Relaxed surfaces of CuPt2 (P-3m1)

Miller indices refer to the conventional cell with roughly a = 2.7 Å, c = 6.6 Å. A slab's termination, or an adsorbate's site, needn't be the most stable one. Unless it was free, the lattice is the bulk crystal's, which may come from another functional.

A (0001) slab (2 Cu and 4 Pt atoms), relaxed in r2SCAN+rVV10:
6
Lattice="2.7167 0 0 -1.3583 2.3527 0 0 0 24.988" pbc="T T F"
Pt 1.358 0.784 7.121
Cu 0 0 9.208
Pt 0 1.568 11.303
Pt 1.358 0.784 13.685
Cu 0 0 15.78
Pt 0 1.568 17.867
